Relaxed crystal structures

NpRu6Al5 (Cmmm), relaxed in r2SCAN:
{"group": "Cmmm", "cell": {"a": 4.299, "b": 12.856, "c": 6.143}, "sites": [["Np", "2a", 0, 0, 0], ["Ru", "4l", 0, 0.5, 0.2578], ["Ru", "8n", 0, 0.1671, 0.253], ["Al", "2d", 0, 0, 0.5], ["Al", "4i", 0, 0.3258, 0], ["Al", "4j", 0, 0.3317, 0.5]]}

RuAl (Pm-3m), relaxed in revTPSS:
{"group": "Pm-3m", "cell": {"a": 2.979}, "sites": [["Ru", "1a", 0, 0, 0], ["Al", "1b", 0.5, 0.5, 0.5]]}

NpRu6Al5 (C2/m), relaxed in r2SCAN:
{"group": "C2/m", "cell": {"a": 8.626, "b": 6.116, "c": 6.792, "beta": 108.38}, "sites": [["Np", "2a", 0, 0, 0], ["Al", "2b", 0, 0.5, 0], ["Al", "4i", 0.34, 0, 0.3405], ["Al", "4i", 0.1703, 0, 0.6579], ["Ru", "4e", 0.25, 0.25, 0], ["Ru", "8j", 0.0832, 0.2495, 0.3347]]}
